Relaxed surfaces of Mg3RhSn (Cmcm)

Miller indices refer to the conventional cell with roughly a = 4.4 Å, b = 9.9 Å, c = 8.8 Å. A slab's termination, or an adsorbate's site, needn't be the most stable one. Unless it was free, the lattice is the bulk crystal's, which may come from another functional.

A (010) slab (18 Mg, 6 Rh and 6 Sn atoms), relaxed in PBEsol:
30
Lattice="4.4513 0 0 0 8.7667 0 0 0 28.1972" pbc="T T F"
Mg 0 0.768 7.311
Mg 0 3.615 7.311
Rh 2.226 2.192 8.147
Mg 0 6.575 8.541
Sn 2.226 4.607 8.958
Sn 2.226 8.543 8.958
Mg 0 2.192 10.008
Rh 2.226 6.575 10.673
Mg 0 5.166 11.202
Mg 0 7.984 11.202
Mg 2.226 0.773 12.014
Mg 2.226 3.61 12.014
Rh 0 2.192 12.694
Mg 2.226 6.575 13.37
Sn 0 0 14.099
Sn 0 4.383 14.099
Mg 2.226 2.192 14.827
Rh 0 6.575 15.503
Mg 2.226 5.156 16.184
Mg 2.226 7.994 16.184
Mg 0 0.782 16.995
Mg 0 3.601 16.995
Rh 2.226 2.192 17.524
Mg 0 6.575 18.189
Sn 2.226 0.223 19.239
Sn 2.226 4.16 19.239
Mg 0 2.192 19.657
Rh 2.226 6.575 20.051
Mg 0 5.151 20.886
Mg 0 7.999 20.886

A (021) slab (18 Mg, 6 Rh and 6 Sn atoms), relaxed in PBEsol with the first 12 atoms held:
30
Lattice="4.4513 0 0 2.2257 10.0637 0 0 0 26.8298" pbc="T T F"
Mg 2.226 2.683 11.05
Mg 4.451 9.585 11.475
Sn 2.226 7.28 11.85
Mg 4.451 4.976 12.226
Mg 4.451 1.815 12.651
Rh 2.226 0.855 13.842
Sn 2.226 3.462 14.003
Mg 4.451 7.584 13.96
Mg 2.226 9.404 14.046
Rh 2.226 6.069 14.164
Mg 4.451 5.109 15.355
Mg 4.451 1.948 15.78
Sn 4.451 5.003 7.467
Mg 2.225 7.084 7.482
Mg 2.224 2.894 8.075
Mg 4.45 9.541 8.331
Sn 4.449 1.136 9.398
Rh 2.225 8.601 9.607
Mg 4.451 7.016 9.743
Rh 4.451 3.694 9.838
Mg 2.225 5.197 9.802
Sn 4.454 9.826 16.23
Mg 2.224 7.357 16.516
Mg 2.226 3.972 16.972
Rh 4.452 3.102 18.105
Rh 4.447 8.12 18.17
Mg 4.453 0.3 18.321
Sn 4.452 5.589 18.592
Mg 2.226 2.34 19.292
Mg 2.222 7.631 19.493

A (130) slab (24 Mg, 8 Rh and 8 Sn atoms), relaxed in PBEsol:
40
Lattice="8.3069 0 0 0 8.7667 0 0 0 24.5677" pbc="T T F"
Mg 7.949 6.575 7.798
Rh 5.35 6.575 7.938
Mg 3.134 5.144 8.046
Mg 3.134 8.006 8.046
Sn 5.903 0.269 8.112
Sn 5.903 4.114 8.112
Mg 0.613 0.741 8.6
Mg 0.613 3.642 8.6
Mg 3.531 2.192 9.125
Rh 6.825 2.192 9.531
Rh 1.454 6.575 9.642
Mg 4.609 6.575 10.425
Mg 7.569 5.153 10.617
Mg 7.569 7.997 10.617
Sn 2.302 4.461 10.977
Sn 2.302 8.689 10.977
Mg 5.27 0.784 11.229
Mg 5.27 3.599 11.229
Mg 0.157 2.192 11.634
Rh 3.081 2.192 12.009
Rh 6.252 6.575 12.558
Mg 0.869 6.575 12.934
Mg 4.063 5.168 13.338
Mg 4.063 7.982 13.338
Sn 7.031 0.078 13.591
Sn 7.031 4.305 13.591
Mg 1.764 0.769 13.951
Mg 1.764 3.614 13.951
Mg 4.725 2.192 14.143
Rh 7.879 2.192 14.926
Rh 2.509 6.575 15.037
Mg 5.802 6.575 15.443
Mg 0.413 5.124 15.967
Mg 0.413 8.026 15.967
Mg 6.199 0.761 16.522
Mg 6.199 3.622 16.522
Sn 3.43 4.652 16.456
Sn 3.43 8.498 16.456
Rh 3.983 2.192 16.63
Mg 1.384 2.192 16.77

A (110) slab (18 Mg, 6 Rh and 6 Sn atoms), relaxed in PBEsol:
30
Lattice="5.42 0 0 0 8.7667 0 0 0 25.8553" pbc="T T F"
Mg 0.929 0.67 7.678
Mg 0.929 3.714 7.678
Mg 5.105 6.575 7.675
Rh 2.298 6.575 8.422
Sn 3.579 0.086 8.709
Sn 3.579 4.298 8.709
Rh 4.958 2.192 9.451
Mg 0.916 5.132 10.15
Mg 0.916 8.018 10.15
Mg 1.986 2.192 10.556
Mg 3.451 6.575 11.148
Mg 4.49 0.768 11.692
Mg 4.49 3.615 11.692
Rh 0.453 6.575 12.38
Sn 1.764 0 12.928
Sn 1.764 4.383 12.928
Rh 3.075 2.192 13.475
Mg 4.458 5.152 14.163
Mg 4.458 7.998 14.163
Mg 0.078 2.192 14.708
Mg 1.543 6.575 15.299
Mg 2.612 0.749 15.705
Mg 2.612 3.635 15.705
Rh 3.991 6.575 16.405
Sn 5.37 4.469 17.146
Sn 5.37 8.681 17.146
Rh 1.23 2.192 17.433
Mg 3.844 2.192 18.18
Mg 2.6 5.053 18.177
Mg 2.6 8.097 18.177

A (100) slab (30 Mg, 10 Rh and 10 Sn atoms), relaxed in PBEsol:
50
Lattice="8.7667 0 0 0 9.8839 0 0 0 23.2426" pbc="T T F"
Sn 0 0 6.979
Sn 4.383 0 6.979
Mg 0.607 2.911 7.114
Mg 3.776 2.911 7.114
Mg 4.991 6.973 7.114
Mg 8.159 6.973 7.114
Rh 6.575 1.426 7.32
Rh 2.192 8.457 7.32
Mg 6.575 4.11 7.594
Mg 2.192 5.774 7.594
Mg 2.192 0.774 9.249
Mg 6.575 9.11 9.249
Rh 2.192 3.485 9.28
Rh 6.575 6.399 9.28
Mg 5.131 1.932 9.426
Mg 8.019 1.932 9.426
Mg 0.747 7.952 9.426
Mg 3.636 7.952 9.426
Sn 0 4.942 9.528
Sn 4.383 4.942 9.528
Sn 0 0 11.621
Sn 4.383 0 11.621
Rh 6.575 1.376 11.621
Mg 0.814 2.938 11.621
Mg 3.569 2.938 11.621
Mg 6.575 4.074 11.621
Mg 2.192 5.81 11.621
Mg 5.198 6.945 11.621
Mg 7.952 6.945 11.621
Rh 2.192 8.508 11.621
Sn 0 4.942 13.715
Sn 4.383 4.942 13.715
Mg 5.131 1.932 13.816
Mg 8.019 1.932 13.816
Mg 0.747 7.952 13.816
Mg 3.636 7.952 13.816
Mg 2.192 0.774 13.994
Rh 2.192 3.485 13.963
Rh 6.575 6.399 13.963
Mg 6.575 9.11 13.994
Mg 6.575 4.11 15.649
Mg 2.192 5.774 15.649
Rh 6.575 1.426 15.922
Rh 2.192 8.457 15.922
Mg 0.607 2.911 16.129
Mg 3.776 2.911 16.129
Mg 4.991 6.973 16.129
Mg 8.159 6.973 16.129
Sn 0 0 16.263
Sn 4.383 0 16.263

A (011) slab (24 Mg, 8 Rh and 8 Sn atoms), relaxed in PBEsol:
40
Lattice="4.4513 0 0 0 13.2116 0 0 0 26.9459" pbc="T T F"
Mg 0 4.724 7.635
Mg 2.226 9.389 7.842
Mg 0 11.935 7.897
Sn 2.226 0.687 8.298
Rh 2.226 3.261 8.322
Sn 0 7.499 8.534
Mg 0 2.413 9.233
Rh 2.226 11.516 9.32
Mg 2.226 5.563 9.638
Mg 0 10.066 10.048
Mg 2.226 8.378 10.656
Mg 0 13.073 10.791
Mg 2.226 2.554 10.967
Rh 0 7.035 11.217
Sn 0 4.496 11.668
Sn 2.226 11.106 11.891
Rh 0 2.018 12.469
Mg 2.226 6.424 12.629
Mg 0 9.06 13.033
Mg 2.226 0.628 13.117
Mg 0 12.041 13.829
Mg 2.226 3.608 13.913
Mg 0 6.245 14.317
Rh 2.226 10.65 14.477
Sn 0 1.562 15.055
Sn 2.226 8.172 15.278
Rh 2.226 5.633 15.729
Mg 0 10.115 15.979
Mg 2.226 12.807 16.155
Mg 0 4.291 16.29
Mg 2.226 2.603 16.898
Mg 0 7.105 17.308
Rh 0 1.152 17.625
Mg 2.226 10.256 17.713
Sn 2.226 5.169 18.412
Rh 0 9.407 18.624
Sn 0 11.982 18.648
Mg 2.226 0.734 19.049
Mg 0 3.28 19.104
Mg 2.226 7.945 19.311

A (041) slab (30 Mg, 10 Rh and 10 Sn atoms), relaxed in PBEsol with the first 19 atoms held:
50
Lattice="4.4513 0 0 2.2257 18.2165 0 0 0 27.259" pbc="T T F"
Mg 4.451 15.398 11.927
Rh 4.451 9.395 12.024
Mg 2.226 10.916 12.183
Mg 2.226 0.354 12.261
Sn 4.451 2.681 12.44
Mg 2.226 5.009 12.62
Mg 4.451 12.663 12.697
Rh 2.226 14.184 12.857
Mg 2.226 8.182 12.954
Sn 2.226 16.679 13.63
Mg 4.451 6.96 14.305
Rh 4.451 0.957 14.402
Mg 2.226 2.478 14.562
Mg 4.451 10.132 14.639
Sn 2.226 12.46 14.819
Mg 4.451 14.788 14.999
Mg 4.451 4.225 15.076
Rh 2.226 5.746 15.235
Mg 4.451 17.96 15.332
Mg 2.226 14.177 7.289
Sn 2.224 1.511 7.596
Mg 2.226 17.582 7.72
Mg 2.225 11.422 8.038
Mg 4.45 3.512 8.111
Rh 4.452 13.047 8.454
Sn 4.452 15.602 8.575
Mg 2.225 5.668 9.52
Rh 4.452 17.95 9.645
Sn 4.449 10.938 9.914
Mg 4.451 1.167 9.955
Mg 2.225 8.855 10.023
Mg 2.226 2.899 10.308
Mg 2.226 13.482 10.278
Rh 4.45 4.445 10.545
Mg 2.226 16.642 10.581
Sn 4.452 6.986 11.032
Sn 2.221 8.153 16.279
Rh 2.228 10.71 16.624
Mg 2.225 16.355 16.707
Mg 4.448 1.516 16.938
Mg 4.453 12.402 16.977
Mg 4.451 6.249 17.236
Sn 2.229 4.101 17.32
Rh 4.451 15.189 17.523
Mg 4.452 9.574 17.696
Mg 2.227 13.857 18.177
Sn 4.448 17.488 18.596
Rh 2.221 1.861 18.712
Mg 4.45 3.598 19.143
Mg 4.447 0.856 19.88

A (023) slab (60 Mg, 20 Rh and 20 Sn atoms), relaxed in PBEsol:
100
Lattice="8.9026 0 0 2.2257 17.2238 0 0 0 26.9169" pbc="T T F"
Rh 4.077 13.359 7.841
Rh 9.263 13.354 7.848
Mg 6.67 13.053 7.853
Sn 2.218 15.273 7.937
Mg 6.664 8.776 8.055
Mg 2.234 8.908 8.105
Sn 4.555 10.862 8.211
Sn 8.793 10.85 8.153
Mg 4.453 2.86 8.337
Mg 8.901 2.861 8.303
Mg 4.441 6.295 8.382
Mg 8.908 6.294 8.38
Mg 5.027 15.691 8.612
Mg 8.312 15.679 8.617
Mg 6.686 1.347 9.15
Mg 2.217 1.362 9.177
Sn 2.219 4.405 9.349
Sn 6.684 4.413 9.348
Mg 2.22 12.494 9.295
Rh 8.899 8.626 9.519
Rh 4.45 8.614 9.56
Rh 8.903 0.102 9.758
Rh 4.45 0.185 9.928
Mg 2.223 7.199 10.43
Mg 6.672 7.241 10.463
Mg 8.662 13.021 10.462
Mg 4.683 13.063 10.454
Mg 6.656 10.449 10.688
Mg 2.253 10.189 10.906
Sn 2.214 15.024 11.076
Mg 8.897 2.406 11.246
Sn 6.683 15.09 11.178
Mg 4.456 2.49 11.275
Mg 8.897 5.505 11.332
Mg 4.454 5.551 11.306
Mg 4.409 16.994 11.411
Mg 8.943 17.008 11.406
Rh 2.234 4.329 12.115
Rh 6.666 4.32 12.111
Sn 8.865 8.501 12.097
Rh 2.221 12.636 12.092
Sn 4.478 8.469 12.187
Rh 6.674 12.717 12.257
Mg 4.439 11.443 12.906
Mg 8.913 11.438 12.964
Mg 4.451 0.014 13.199
Mg 2.226 17.146 13.213
Mg 4.434 14.571 13.345
Mg 8.921 14.587 13.335
Sn 2.226 2.023 13.458
Sn 6.677 2.023 13.458
Mg 2.243 6.698 13.572
Mg 6.659 6.682 13.582
Mg 8.903 4.032 13.718
Mg 4.451 4.123 13.704
Mg 2.238 9.827 14.011
Mg 6.667 9.831 13.953
Rh 8.906 8.553 14.66
Sn 2.199 12.801 14.73
Rh 4.456 8.634 14.825
Sn 6.715 12.769 14.82
Rh 4.443 16.941 14.802
Rh 8.914 16.95 14.806
Mg 2.268 4.276 15.506
Mg 6.637 4.261 15.511
Mg 8.898 1.555 15.642
Mg 2.223 15.719 15.611
Mg 6.683 15.764 15.585
Mg 4.457 1.64 15.671
Sn 8.896 6.18 15.739
Sn 4.463 6.245 15.84
Mg 4.424 11.08 16.011
Mg 8.924 10.821 16.229
Mg 1.994 8.207 16.463
Mg 6.918 8.248 16.455
Mg 8.908 14.029 16.454
Mg 4.454 14.071 16.486
Rh 8.904 3.861 16.989
Rh 4.451 3.943 17.159
Rh 6.681 12.643 17.398
Rh 2.227 12.656 17.357
Mg 4.457 8.776 17.621
Sn 4.458 16.865 17.568
Sn 8.896 16.856 17.569
Mg 2.235 2.684 17.74
Mg 6.668 2.699 17.767
Mg 1.65 5.578 18.304
Mg 7.268 5.59 18.3
Mg 2.236 14.975 18.535
Mg 6.671 14.976 18.537
Mg 4.453 1.185 18.614
Mg 8.901 1.186 18.579
Sn 2.122 10.408 18.706
Sn 6.787 10.419 18.764
Mg 4.443 12.361 18.812
Mg 8.916 12.494 18.861
Sn 4.459 5.996 18.98
Rh 2.6 7.91 19.076
Rh 6.317 7.916 19.069
Mg 8.91 8.216 19.064

A (132) slab (30 Mg, 10 Rh and 10 Sn atoms), relaxed in PBEsol:
50
Lattice="8.3069 0 0 -1.1511 10.2424 0 0 0 24.6711" pbc="T T F"
Mg 3.246 9.091 7.177
Mg 1.833 5.891 7.3
Mg 6.357 8.892 7.267
Sn 1.213 0.948 7.407
Sn 4.712 6.291 7.764
Mg 6.601 1.7 7.878
Rh 0.791 8.748 7.872
Rh 0.552 3.313 8.251
Mg 3.326 3.196 8.446
Mg -0.628 6.633 8.503
Mg 6.46 4.196 9.288
Mg 2.434 7.608 9.72
Mg 2.972 0.4 9.825
Sn 4.68 9.873 9.843
Rh 5.591 7.431 10.04
Mg -0.604 9.136 9.969
Rh 5.09 2.132 10.232
Sn 1.108 4.823 10.195
Mg -0.136 1.903 10.577
Mg 4.154 5.275 10.723
Mg 2.864 2.783 11.573
Mg 7.168 6.273 11.918
Rh 2.002 6.106 12.245
Sn 5.88 3.395 12.336
Mg 4.196 7.676 12.257
Sn 1.151 8.517 12.336
Rh 1.452 0.685 12.426
Mg 6.413 9.358 12.414
Mg 4.592 0.518 12.753
Mg 0.589 4.008 13.098
Mg 7.606 1.516 13.948
Mg 3.589 4.888 14.094
Rh 6.67 4.659 14.439
Sn 2.346 1.968 14.476
Rh 5.018 9.602 14.631
Mg 2.906 7.897 14.702
Mg 0.481 6.391 14.846
Sn 5.929 7.161 14.828
Mg -0.132 9.426 14.951
Mg 5.301 2.595 15.383
Mg 4.081 0.158 16.168
Mg 0.128 3.595 16.225
Rh 2.901 3.478 16.42
Mg 5.16 5.091 16.793
Rh 1.511 8.285 16.799
Sn 7.048 0.5 16.907
Sn 2.24 5.843 17.264
Mg 1.621 0.9 17.371
Mg 4.252 8.142 17.404
Mg 7.363 7.942 17.494

A (131) slab (30 Mg, 10 Rh and 10 Sn atoms), relaxed in PBEsol with the first 18 atoms held:
50
Lattice="8.3069 0 0 3.5779 9.1579 0 0 0 26.6909" pbc="T T F"
Sn 2.302 5.329 11.432
Mg 5.273 5.989 11.916
Rh 6.186 2.795 12.24
Sn 7.031 0.367 12.699
Mg 4.06 1.184 12.661
Mg 9.299 2.661 12.684
Mg 8.342 7.231 12.714
Mg 5.273 8.708 12.737
Rh 3.147 7.097 13.158
Mg 4.06 3.904 13.483
Sn 7.031 4.563 13.967
Mg 10.002 5.223 14.451
Rh 2.608 2.03 14.775
Mg 0.482 0.419 15.196
Mg 5.721 1.895 15.22
Mg 4.764 6.465 15.249
Sn 7.031 8.759 15.234
Mg 10.002 7.942 15.272
Sn 5.901 1.675 7.296
Mg 2.972 2.698 7.592
Mg 4.362 9.067 7.576
Mg 7.497 8.677 7.727
Rh 5.245 4.089 7.782
Mg 7.929 4.087 7.787
Mg 2.987 5.721 8.163
Rh 10.251 8.635 8.32
Sn 5.851 6.394 8.682
Mg 8.89 6.683 9.416
Rh 1.486 3.693 9.61
Mg 7.676 1.825 9.843
Sn 2.255 1.151 10.061
Mg 4.534 3.43 10.186
Mg 5.261 0.329 10.273
Mg 3.536 7.959 10.339
Rh 6.705 7.875 10.665
Mg 7.561 4.59 10.853
Rh 7.858 6.356 15.667
Mg 8.773 3.148 15.999
Sn 3.511 3.66 16.509
Mg 6.455 4.5 17
Rh 7.361 1.306 17.338
Mg 9.617 5.806 17.56
Mg 2.071 1.18 17.723
Mg 8.754 8.989 17.737
Rh 4.121 5.651 17.914
Mg 6.325 7.2 17.891
Sn 3.44 8.111 18.044
Mg 5.402 2.589 18.803
Sn 8.336 3.14 19.014
Mg 2.759 4.002 19.458

A (113) slab (60 Mg, 20 Rh and 20 Sn atoms), relaxed in PBEsol:
100
Lattice="10.84 0 0 0.0637 15.0038 0 0 0 26.1975" pbc="T T F"
Sn 0.129 2.704 7.364
Mg 6.207 14.626 7.77
Mg 0.71 14.834 7.829
Mg 1.826 5.041 8.101
Mg 7.03 4.954 8.243
Mg 4.563 6.833 8.201
Mg 9.949 6.789 8.151
Sn 1.89 8.257 8.208
Sn 7.363 8.293 8.228
Mg 2.935 2.174 8.301
Mg 4.767 9.852 8.284
Mg 10.185 9.86 8.326
Mg 8.122 2.088 8.433
Rh 4.961 12.477 8.49
Rh 10.445 12.521 8.478
Mg 2.082 11.47 8.706
Rh 9.601 4.284 8.841
Mg 7.45 11.459 8.751
Rh 4.292 4.348 8.947
Sn 3.424 14.37 9.144
Sn 8.81 14.317 9.196
Mg 5.33 1.99 10.25
Mg 10.676 1.913 10.342
Rh 3.1 9.213 10.441
Rh 8.515 9.25 10.492
Mg 2.857 6.53 10.602
Mg 0.827 13.745 10.608
Mg 6.193 13.764 10.649
Mg 8.281 6.568 10.651
Mg 4.512 11.474 10.721
Mg 9.921 11.524 10.711
Sn 0.104 5.155 10.83
Rh 2.377 1 10.928
Mg 2.733 3.645 10.887
Mg 8.132 3.655 10.92
Rh 7.778 0.981 10.975
Sn 5.512 5.18 10.982
Mg 0.219 8.326 10.992
Mg 5.642 8.347 11.008
Sn 1.8 10.961 11.885
Sn 7.207 10.967 11.938
Mg 3.418 13.712 12.526
Mg 8.789 13.695 12.56
Mg 2.747 8.217 12.859
Mg 8.145 8.249 12.92
Mg 0.814 0.367 12.982
Mg 6.227 0.379 13.041
Rh 1.378 5.92 12.955
Rh 6.84 5.936 13.036
Sn 3.592 1.829 13.099
Sn 9.012 1.829 13.099
Mg 0.957 3.278 13.156
Mg 6.371 3.29 13.215
Rh 0.408 12.725 13.161
Rh 5.87 12.741 13.242
Mg 4.501 10.444 13.338
Mg 9.943 10.412 13.278
Mg 9.299 4.966 13.637
Mg 3.83 4.949 13.671
Sn 0.04 7.694 14.259
Sn 5.448 7.7 14.313
Rh 10.246 2.676 15.222
Mg 1.606 10.314 15.189
Mg 7.029 10.335 15.206
Sn 1.736 13.481 15.216
Mg 4.452 0.012 15.31
Mg 9.892 0.002 15.277
Rh 4.807 2.657 15.27
Sn 7.144 13.506 15.368
Mg 1.055 4.897 15.549
Mg 8.167 7.137 15.486
Mg 2.736 7.186 15.477
Mg 9.807 12.093 15.547
Mg 6.421 4.916 15.589
Mg 4.391 12.131 15.595
Rh 9.573 9.411 15.706
Rh 4.147 9.448 15.756
Mg 1.854 1.667 15.948
Mg 7.348 1.744 15.855
Sn 9.278 4.344 17.001
Sn 3.824 4.291 17.053
Rh 2.956 14.313 17.251
Mg 10.638 7.202 17.446
Rh 8.487 14.377 17.356
Mg 5.166 7.191 17.492
Rh 7.643 6.14 17.719
Rh 2.287 6.184 17.707
Mg 9.902 1.569 17.764
Mg 4.249 1.483 17.896
Mg 2.481 8.809 17.913
Mg 7.903 8.801 17.871
Sn 5.358 10.404 17.989
Sn 10.725 10.368 17.97
Mg 2.685 11.828 17.996
Mg 8.139 11.872 18.046
Mg 0.218 13.707 17.955
Mg 5.421 13.62 18.097
Mg 6.538 3.827 18.368
Mg 1.04 4.035 18.428
Sn 7.055 0.953 18.834

A (112) slab (24 Mg, 8 Rh and 8 Sn atoms), relaxed in PBEsol:
40
Lattice="5.42 0 0 -1.7642 11.9477 0 0 0 26.1032" pbc="T T F"
Mg 0.953 0.267 6.952
Rh 3.051 10.49 7.939
Sn 3.486 0.684 8.227
Mg 2.855 7.854 8.234
Sn 0.041 6.296 8.422
Mg 0.135 9.507 8.416
Mg 2.67 4.818 8.626
Mg -0.14 3.053 8.981
Rh 2.381 2.454 9.739
Mg 0.78 0.187 9.895
Mg 2.66 9.933 10.324
Rh 1.208 7.687 10.46
Mg 0.959 5.07 11.077
Mg 3.772 6.898 11.159
Sn 3.622 3.748 11.585
Sn -0.047 9.646 11.637
Mg 3.382 0.528 11.739
Mg 0.87 2.281 11.934
Rh -1.356 11.647 12.615
Mg 0.923 7.117 13.01
Mg 2.669 9.423 13.093
Rh -0.472 4.893 13.489
Mg 4.487 2.311 14.169
Mg 1.974 4.064 14.364
Sn 1.734 0.844 14.518
Sn 3.639 6.894 14.466
Mg -0.18 9.643 14.944
Mg 2.633 11.47 15.026
Rh 2.384 8.853 15.643
Mg 0.932 6.607 15.779
Mg 4.576 4.405 16.208
Rh 2.975 2.139 16.364
Mg 0.076 1.54 17.123
Mg 0.922 11.722 17.478
Mg 3.457 7.033 17.687
Sn 3.551 10.244 17.681
Sn 1.87 3.909 17.876
Mg 0.737 8.687 17.87
Rh 0.541 6.05 18.164
Mg 4.403 4.326 19.151

A (170) slab (48 Mg, 16 Rh and 16 Sn atoms), relaxed in PBEsol with the first 40 atoms held:
80
Lattice="8.7667 0 0 0 16.3447 0 0 0 26.4688" pbc="T T F"
Mg 2.192 7.862 11.122
Mg 0.771 14.877 11.09
Mg 3.612 14.877 11.09
Rh 2.192 0.825 11.223
Sn 0 5.497 11.216
Sn 4.383 5.497 11.216
Rh 6.575 10.17 11.208
Mg 6.575 3.133 11.31
Mg 5.155 12.463 11.341
Mg 7.995 12.463 11.341
Mg 0.771 2.775 12.436
Mg 3.612 2.775 12.436
Mg 2.192 12.105 12.467
Rh 2.192 5.068 12.569
Sn 0 9.74 12.561
Sn 4.383 9.74 12.561
Rh 6.575 14.413 12.554
Mg 5.155 0.361 12.687
Mg 7.995 0.361 12.687
Mg 6.575 7.376 12.655
Mg 2.192 0.004 13.813
Mg 0.771 7.018 13.782
Mg 3.612 7.018 13.782
Rh 6.575 2.311 13.899
Rh 2.192 9.311 13.915
Sn 0 13.983 13.907
Sn 4.383 13.983 13.907
Mg 5.155 4.604 14.033
Mg 7.995 4.604 14.033
Mg 6.575 11.619 14.001
Mg 0.771 11.261 15.128
Mg 3.612 11.261 15.128
Mg 2.192 4.246 15.159
Rh 6.575 6.554 15.245
Sn 0 1.882 15.253
Sn 4.383 1.882 15.253
Rh 2.192 13.554 15.261
Mg 6.575 15.862 15.347
Mg 5.155 8.847 15.378
Mg 7.995 8.847 15.378
Mg 5.122 16.056 7.486
Mg 8.028 16.056 7.486
Rh 6.575 13.89 7.876
Sn 0.216 13.281 8.339
Sn 4.167 13.281 8.339
Mg 2.192 15.624 8.598
Mg 5.143 3.998 8.67
Mg 8.008 3.998 8.67
Rh 6.575 1.612 8.846
Mg 6.575 11.349 8.8
Sn 0.221 1.413 9.656
Sn 4.163 1.413 9.656
Mg 0.753 10.614 9.767
Mg 3.631 10.614 9.767
Mg 5.163 8.072 9.928
Mg 7.987 8.072 9.928
Rh 2.192 12.898 9.942
Mg 2.192 3.7 9.979
Rh 6.575 5.793 10.037
Mg 6.575 15.302 10.071
Rh 2.192 1.586 16.432
Mg 2.192 8.422 16.398
Mg 6.575 3.679 16.49
Rh 6.575 10.826 16.527
Mg 0.78 15.652 16.541
Mg 3.603 15.652 16.541
Mg 5.136 13.11 16.702
Mg 8.014 13.11 16.702
Sn 4.604 5.966 16.813
Sn 8.546 5.966 16.813
Rh 2.192 5.767 17.622
Mg 2.192 12.375 17.669
Mg 0.759 3.381 17.799
Mg 3.624 3.381 17.799
Mg 6.575 8.1 17.871
Sn 4.599 10.443 18.13
Sn 8.551 10.443 18.13
Rh 2.192 9.834 18.592
Mg 0.738 7.668 18.982
Mg 3.645 7.668 18.982

A (111) slab (36 Mg, 12 Rh and 12 Sn atoms), relaxed in PBEsol:
60
Lattice="9.832 0 0 -2.0153 10.651 0 0 0 25.3894" pbc="T T F"
Sn 7.689 10.574 7.229
Mg 1.788 2.105 7.464
Mg 2.044 8.672 7.556
Mg 6.902 7.895 7.833
Mg 8.429 2.538 7.94
Mg 5.682 4.959 8.649
Mg 4.9 10.299 8.594
Sn 4.166 0.837 8.733
Sn 2.783 6.066 8.673
Rh 0.028 9.975 8.654
Rh 0.988 4.196 8.825
Rh 4.809 7.614 9.388
Rh 6.077 2.434 9.455
Mg -0.076 7.263 9.483
Mg 0.767 1.863 10.068
Mg 3.485 3.41 10.095
Mg 8.485 4.365 10.071
Mg 7.638 9.657 10.131
Mg 2.587 8.773 10.336
Sn 6.884 6.856 10.824
Sn 7.822 1.457 11.051
Mg 1.233 4.829 11.289
Mg 0.355 10.256 11.254
Mg 6.058 3.956 11.611
Mg 5.121 9.235 11.573
Mg 3.888 6.382 11.891
Mg 4.895 1.148 11.997
Rh 0.001 0.506 12.398
Rh -1.061 5.846 12.357
Sn 0.826 7.585 12.574
Sn 1.952 2.177 12.815
Rh 3.84 3.916 13.033
Rh 2.777 9.257 12.992
Mg 7.716 8.615 13.392
Mg 8.722 3.38 13.498
Mg 7.49 0.528 13.817
Mg 6.552 5.807 13.778
Mg 1.545 4.934 14.101
Mg 0.409 10.157 14.136
Sn 4.788 8.305 14.338
Sn 5.727 2.907 14.565
Mg 0.192 0.99 15.053
Mg 4.972 0.105 15.258
Mg 4.126 5.398 15.318
Mg -0.707 6.352 15.295
Mg 2.011 7.899 15.322
Mg 2.855 2.499 15.906
Rh 6.533 7.328 15.934
Rh 7.802 2.149 16.001
Rh 1.791 5.566 16.564
Sn -0.004 3.697 16.716
Mg 6.928 4.804 16.74
Sn -1.387 8.926 16.657
Rh 0.736 10.438 16.735
Mg 5.696 10.114 16.795
Mg 4.182 7.224 17.45
Mg 5.709 1.867 17.557
Mg 0.735 1.091 17.834
Mg 0.99 7.657 17.925
Sn 2.907 9.84 18.16
